Relaxed structures: Fm-3m NdS(100) on Fm-3m Pt(100)

1 cell of NdS(100) on 2 of Pt(100), with [01-1] along [001]; the film is strained by −3.0% and −3.0% in the plane and +0.5% along its normal. The learned potential PET-MAD placed the film on the substrate, for up to three pairs of terminations. DFT then relaxed up to 6 Å on each side of the interface, with the rest of the substrate held and the rest of the film rigid, and the same atoms of each slab alone.

The interface (5 Nd, 12 Pt and 5 S atoms), relaxed in r2SCAN+rVV10:
22
Lattice="2.7828 2.7828 0 -2.7828 2.7828 0 0 0 38.4" pbc="T T F"
Pt -1.391 1.393 6.582
Pt 1.392 1.393 6.582
Pt 0 2.783 8.495
Pt 2.782 2.782 8.495
Pt 1.39 1.391 10.456
Pt 1.39 4.174 10.456
Pt -0.001 0.001 12.391
Pt -0.001 2.784 12.391
Pt 1.39 1.393 14.332
Pt -1.393 1.393 14.358
Pt -0.001 0.002 16.325
Pt -0.001 2.785 16.325
Nd 1.39 1.396 18.595
S -1.393 1.396 19.698
Nd -1.397 1.4 22.428
S 1.386 1.401 22.631
S -1.397 1.401 25.48
Nd 1.386 1.401 25.48
S 1.384 1.407 28.436
Nd -1.397 1.406 28.457
Nd 1.385 1.409 31.291
S -1.397 1.409 31.605

The strained slab of Fm-3m NdS(100) alone (5 Nd and 5 S atoms), relaxed in r2SCAN+rVV10:
10
Lattice="2.7828 2.7828 0 -2.7828 2.7828 0 0 0 25.6" pbc="T T F"
S -1.4 1.407 6.872
Nd 1.382 1.407 7.276
Nd -1.4 1.406 9.915
S 1.383 1.405 9.994
S -1.399 1.404 12.802
Nd 1.384 1.404 12.802
Nd -1.399 1.409 15.779
S 1.382 1.41 15.757
Nd 1.383 1.412 18.613
S -1.4 1.412 18.927
